Relaxed structures from a DFT study of the reaction N-H* + AlMe2Cl → N-AlMeCl* + CH4 (first ligand exchange) on AlN(10-10), with one NH2 on each top Al and one H on each top N

They can include metastable forms and reference structures, such as a clean host or a free molecule. Learned potentials proposed many of the starting structures, and made any amorphous part.

A slab (Al49CClH38N60), relaxed in r2SCAN+rVV10 with the first 72 atoms held:
149
Lattice="10.556 0 0 -4.6852 8.7729 0 0 0 30" pbc="T T F"
H 1.182 0.505 6
H 3.919 1.971 6
H 6.657 3.428 6
H -1.161 4.895 6
H 1.577 6.352 6
H 4.315 7.818 6
H 2.739 0.37 6.476
H 5.476 1.83 6.475
H 8.215 3.294 6.476
H 0.396 4.754 6.475
H 3.135 6.218 6.476
H 5.872 7.679 6.476
N 1.778 0.233 6.77
N 4.515 1.695 6.77
N 7.253 3.156 6.771
N -0.566 4.62 6.77
N 2.173 6.081 6.771
N 4.91 7.544 6.77
H 8.093 1.277 7.665
H 0.274 2.738 7.665
H 3.012 4.201 7.665
H 5.75 5.662 7.665
H -2.068 7.125 7.665
H 0.67 8.586 7.665
Al 1.391 0.721 8.49
Al 4.128 2.183 8.49
Al 6.866 3.645 8.49
Al -0.952 5.107 8.49
Al 1.786 6.569 8.49
Al 4.524 8.031 8.49
N 8.298 0.921 8.607
N 0.48 2.384 8.607
N 3.218 3.846 8.607
N 5.956 5.308 8.607
N -1.863 6.77 8.607
N 0.875 8.232 8.607
N 3.023 0.95 9.423
N 5.761 2.412 9.423
N -2.057 3.875 9.423
N 0.681 5.337 9.423
N 3.418 6.799 9.423
N -4.4 8.261 9.423
Al 6.633 0.752 9.457
Al 9.371 2.214 9.457
Al 1.553 3.676 9.457
Al 4.29 5.138 9.457
Al 7.028 6.6 9.457
Al -0.79 8.062 9.457
Al 0.003 0.001 11.213
N 6.924 0.212 11.232
Al 2.741 1.463 11.213
N -0.894 1.674 11.232
Al 5.479 2.925 11.213
N 1.843 3.136 11.232
Al -2.339 4.387 11.213
N 4.581 4.598 11.232
Al 0.398 5.849 11.213
N -3.237 6.06 11.232
Al 3.136 7.311 11.213
N -0.499 7.522 11.232
Al 5.278 0.001 12.131
N 1.648 0.213 12.116
Al 8.016 1.463 12.131
N 4.386 1.676 12.116
Al 0.198 2.925 12.131
N 7.124 3.138 12.116
Al 2.936 4.387 12.131
N -0.694 4.6 12.116
Al 5.673 5.849 12.131
N 2.043 6.062 12.116
Al -2.145 7.311 12.131
N 4.781 7.524 12.116
Al 1.368 0.731 13.905
N 8.294 0.942 13.916
Al 4.108 2.193 13.901
N 0.477 2.407 13.921
Al 6.846 3.657 13.903
N 3.213 3.869 13.92
Al -0.966 5.122 13.908
N 5.95 5.331 13.921
Al 1.767 6.58 13.912
N -1.865 6.792 13.916
Al 4.497 8.039 13.91
N 0.873 8.253 13.92
Al 6.655 0.726 14.819
N 3.019 0.941 14.797
Al 9.383 2.193 14.815
N 5.755 2.401 14.795
Al 1.568 3.659 14.822
N -2.058 3.87 14.794
Al 4.301 5.122 14.822
N 0.678 5.334 14.824
Al -3.511 6.585 14.816
N 3.404 6.793 14.828
Al -0.773 8.036 14.817
N 6.142 8.252 14.799
Al 10.535 0.021 16.575
N 6.936 0.205 16.615
Al 2.723 1.492 16.568
N 9.643 1.672 16.604
Al 5.454 2.955 16.562
N 1.841 3.151 16.612
Al -2.347 4.419 16.562
N 4.575 4.612 16.609
Al 0.427 5.862 16.619
N -3.215 6.075 16.603
Al 3.106 7.297 16.628
N -0.484 7.51 16.609
N 1.652 0.198 17.388
N 4.398 1.648 17.41
N 7.12 3.145 17.382
N -0.684 4.567 17.434
N 4.796 7.499 17.44
Al 8.002 1.483 17.536
Al 0.211 2.875 17.535
Al 5.709 5.821 17.533
Al -2.13 7.326 17.533
Al 0.601 8.768 17.482
Al 2.944 4.382 17.55
N 2.039 6.06 17.584
H 1.429 0.606 18.313
H 4.163 2.03 18.34
H 6.888 3.512 18.318
H -0.848 4.836 18.406
H 4.66 7.749 18.425
N 0.525 2.227 19.203
N 3.361 3.762 19.221
N 6.115 5.253 19.227
N 8.021 1.276 19.341
N -1.861 7.142 19.327
N 0.923 8.255 19.268
Al 1.752 6.522 19.413
H 4.298 3.97 19.549
H 7.029 5.578 19.528
H 6.23 0.196 19.67
H -0.257 1.963 19.787
H 1.298 2.521 19.779
H -1.359 6.429 19.835
H 0.028 8.238 19.76
H 8.404 0.527 19.9
H 7.917 2.094 19.927
H 2.751 3.848 20.02
H 5.477 5.5 19.973
H -2.555 7.53 19.955
H -0.044 4.688 20.263
C 0.685 5.407 20.645
Cl 3.571 6.991 20.563
H 1.358 4.824 21.283
H 0.161 6.081 21.334

A slab (Al49CClH38N60), relaxed in r2SCAN+rVV10 with the first 72 atoms held:
149
Lattice="10.556 0 0 -4.6852 8.7729 0 0 0 30" pbc="T T F"
H 1.182 0.505 6
H 3.92 1.971 6
H 6.657 3.428 6
H -1.161 4.895 6
H 1.577 6.352 6
H 4.315 7.818 6
H 2.739 0.37 6.476
H 5.476 1.83 6.475
H 8.215 3.294 6.476
H 0.396 4.754 6.476
H 3.135 6.218 6.476
H 5.872 7.679 6.476
N 1.778 0.233 6.77
N 4.515 1.695 6.77
N 7.253 3.156 6.77
N -0.566 4.62 6.77
N 2.173 6.081 6.771
N 4.91 7.544 6.77
H 8.093 1.277 7.665
H 0.274 2.738 7.665
H 3.012 4.201 7.665
H 5.75 5.662 7.665
H -2.068 7.125 7.665
H 0.67 8.586 7.665
Al 1.391 0.721 8.49
Al 4.128 2.183 8.49
Al 6.866 3.645 8.49
Al -0.952 5.107 8.49
Al 1.786 6.569 8.49
Al 4.524 8.031 8.49
N 8.298 0.921 8.608
N 0.48 2.384 8.607
N 3.218 3.846 8.607
N 5.956 5.308 8.607
N -1.863 6.77 8.607
N 0.875 8.232 8.607
N 3.023 0.95 9.423
N 5.761 2.412 9.423
N -2.057 3.875 9.423
N 0.681 5.337 9.423
N 3.418 6.799 9.423
N -4.4 8.261 9.423
Al 6.633 0.752 9.457
Al 9.371 2.214 9.457
Al 1.553 3.676 9.457
Al 4.29 5.138 9.457
Al 7.028 6.6 9.457
Al -0.79 8.062 9.457
Al 0.003 0.001 11.213
N 6.924 0.212 11.232
Al 2.741 1.463 11.213
N -0.894 1.674 11.232
Al 5.479 2.925 11.213
N 1.844 3.136 11.232
Al -2.339 4.387 11.213
N 4.581 4.598 11.232
Al 0.398 5.849 11.213
N -3.237 6.06 11.232
Al 3.136 7.311 11.213
N -0.499 7.522 11.232
Al 5.278 0.001 12.131
N 1.648 0.214 12.116
Al 8.016 1.463 12.131
N 4.386 1.676 12.116
Al 0.198 2.925 12.131
N 7.124 3.138 12.116
Al 2.936 4.387 12.131
N -0.694 4.6 12.116
Al 5.673 5.849 12.131
N 2.043 6.062 12.116
Al -2.145 7.311 12.131
N 4.781 7.524 12.116
Al 1.369 0.731 13.904
N 8.293 0.942 13.916
Al 4.108 2.193 13.902
N 0.476 2.407 13.922
Al 6.848 3.658 13.905
N 3.213 3.868 13.92
Al -0.965 5.121 13.911
N 5.951 5.33 13.921
Al 1.765 6.578 13.911
N -1.866 6.791 13.917
Al 4.497 8.039 13.907
N 0.872 8.252 13.92
Al 6.652 0.727 14.816
N 3.02 0.941 14.795
Al 9.381 2.194 14.817
N 5.756 2.403 14.797
Al 1.566 3.661 14.824
N -2.059 3.872 14.802
Al 4.303 5.12 14.821
N 0.677 5.336 14.828
Al -3.51 6.581 14.819
N 3.406 6.791 14.82
Al -0.774 8.034 14.819
N 6.143 8.25 14.793
Al 10.538 0.025 16.563
N 6.93 0.201 16.609
Al 2.724 1.493 16.566
N 9.638 1.668 16.603
Al 5.459 2.953 16.567
N 1.841 3.152 16.613
Al -2.343 4.418 16.577
N 4.579 4.611 16.61
Al 0.426 5.862 16.63
N -3.219 6.073 16.609
Al 3.104 7.298 16.611
N -0.49 7.508 16.611
N 1.648 0.204 17.379
N 4.4 1.646 17.409
N 7.124 3.138 17.399
N -0.681 4.566 17.444
N 4.792 7.503 17.427
Al 7.997 1.469 17.533
Al 0.209 2.873 17.536
Al 2.946 4.382 17.547
Al 5.704 5.824 17.533
Al -2.139 7.333 17.538
Al 0.596 8.763 17.482
N 2.05 6.064 17.576
H 1.429 0.624 18.303
H 4.158 2.033 18.335
H 6.896 3.508 18.334
H -0.805 4.821 18.429
H 4.667 7.788 18.4
N 0.479 2.155 19.191
N 3.363 3.775 19.215
N 6.092 5.286 19.239
N 7.996 1.196 19.337
N -1.916 7.173 19.337
N 0.876 8.218 19.266
Al 1.886 6.581 19.404
H -0.371 1.822 19.633
H 4.294 3.936 19.576
H 6.976 5.668 19.564
H 6.083 0.185 19.741
H -0.054 8.1 19.685
H 8.358 0.423 19.875
H 7.968 2.006 19.943
H 1.005 2.651 19.895
H -1.441 6.461 19.875
H -2.565 7.653 19.946
H 2.726 3.724 19.996
H 5.429 5.438 19.986
H 4.346 7.297 20.304
Cl 0.54 5.262 20.54
C 3.385 6.904 20.646
H 3.61 5.97 21.169
H 3.018 7.595 21.417

A slab (Al49CClH38N60), relaxed in r2SCAN+rVV10 with the first 72 atoms held:
149
Lattice="10.556 0 0 -4.6852 8.7729 0 0 0 30" pbc="T T F"
H 1.182 0.505 6
H 3.92 1.971 6
H 6.657 3.428 6
H -1.161 4.895 6
H 1.577 6.352 6
H 4.315 7.818 6
H 2.739 0.37 6.476
H 5.476 1.83 6.475
H 8.215 3.294 6.476
H 0.396 4.754 6.476
H 3.135 6.218 6.476
H 5.872 7.679 6.476
N 1.778 0.233 6.77
N 4.515 1.695 6.77
N 7.253 3.156 6.77
N -0.566 4.62 6.77
N 2.173 6.081 6.771
N 4.91 7.544 6.77
H 8.093 1.277 7.665
H 0.274 2.738 7.665
H 3.012 4.201 7.665
H 5.75 5.662 7.665
H -2.068 7.125 7.665
H 0.67 8.586 7.665
Al 1.391 0.721 8.49
Al 4.128 2.183 8.49
Al 6.866 3.645 8.49
Al -0.952 5.107 8.49
Al 1.786 6.569 8.49
Al 4.524 8.031 8.49
N 8.298 0.921 8.608
N 0.48 2.384 8.607
N 3.218 3.846 8.607
N 5.956 5.308 8.607
N -1.863 6.77 8.607
N 0.875 8.232 8.607
N 3.023 0.95 9.423
N 5.761 2.412 9.423
N -2.057 3.875 9.423
N 0.681 5.337 9.423
N 3.418 6.799 9.423
N -4.4 8.261 9.423
Al 6.633 0.752 9.457
Al 9.371 2.214 9.457
Al 1.553 3.676 9.457
Al 4.29 5.138 9.457
Al 7.028 6.6 9.457
Al -0.79 8.062 9.457
Al 0.003 0.001 11.213
N 6.924 0.212 11.232
Al 2.741 1.463 11.213
N -0.894 1.674 11.232
Al 5.479 2.925 11.213
N 1.844 3.136 11.232
Al -2.339 4.387 11.213
N 4.581 4.598 11.232
Al 0.398 5.849 11.213
N -3.237 6.06 11.232
Al 3.136 7.311 11.213
N -0.499 7.522 11.232
Al 5.278 0.001 12.131
N 1.648 0.214 12.116
Al 8.016 1.463 12.131
N 4.386 1.676 12.116
Al 0.198 2.925 12.131
N 7.124 3.138 12.116
Al 2.936 4.387 12.131
N -0.694 4.6 12.116
Al 5.673 5.849 12.131
N 2.043 6.062 12.116
Al -2.145 7.311 12.131
N 4.781 7.524 12.116
Al 1.368 0.73 13.907
N 8.295 0.943 13.921
Al 4.105 2.192 13.904
N 0.477 2.406 13.92
Al 6.846 3.656 13.902
N 3.213 3.868 13.919
Al -0.97 5.121 13.906
N 5.952 5.332 13.919
Al 1.765 6.58 13.908
N -1.865 6.795 13.92
Al 4.502 8.042 13.908
N 0.872 8.254 13.921
Al 6.65 0.726 14.822
N 3.012 0.94 14.801
Al -1.167 2.193 14.818
N 5.756 2.4 14.792
Al 1.567 3.658 14.823
N -2.061 3.866 14.798
Al 4.305 5.121 14.818
N 0.674 5.333 14.811
Al -3.511 6.585 14.819
N 3.41 6.794 14.812
Al -0.771 8.042 14.83
N 6.143 8.257 14.814
Al 10.545 0.018 16.596
N 6.94 0.21 16.62
Al 2.72 1.485 16.575
N -0.895 1.678 16.617
Al 5.453 2.95 16.558
N 1.84 3.141 16.608
Al -2.352 4.417 16.566
N 4.584 4.607 16.601
Al 0.387 5.872 16.593
N -3.223 6.073 16.602
Al 3.124 7.317 16.596
N -0.483 7.532 16.62
N 1.656 0.191 17.436
N 4.386 1.665 17.394
N 7.122 3.124 17.401
N -0.694 4.575 17.429
Al 8.013 1.473 17.493
Al 0.216 2.916 17.547
Al 5.705 5.817 17.536
N 2.051 6.032 17.451
Al -2.117 7.299 17.55
N 4.792 7.497 17.45
Al 5.298 0.005 17.568
Al 2.959 4.36 17.551
H 4.188 1.999 18.347
H 6.869 3.518 18.323
H 1.455 0.54 18.381
H -0.911 4.943 18.366
H 1.892 6.379 18.405
H 4.625 7.698 18.442
N 6.135 5.242 19.216
N 0.545 2.387 19.268
N 3.313 3.8 19.254
N -1.74 6.773 19.26
N 0.943 8.486 19.318
N 8.255 1.217 19.369
H 4.278 3.91 19.548
H 7.09 5.431 19.505
H 9.233 1.009 19.588
H 1.513 2.506 19.559
H -0.787 6.935 19.571
H 8.113 2.136 19.793
H 0.099 8.625 19.87
H -0.019 2.714 20.043
H 2.757 4.181 20.01
H 5.535 5.48 19.997
H -2.346 7.01 20.036
Al 7.034 0.073 20.405
Cl 3.646 7.082 20.646
H 6.075 1.857 22.004
C 6.671 0.945 22.115
H 7.588 1.222 22.644
H 6.114 0.29 22.792
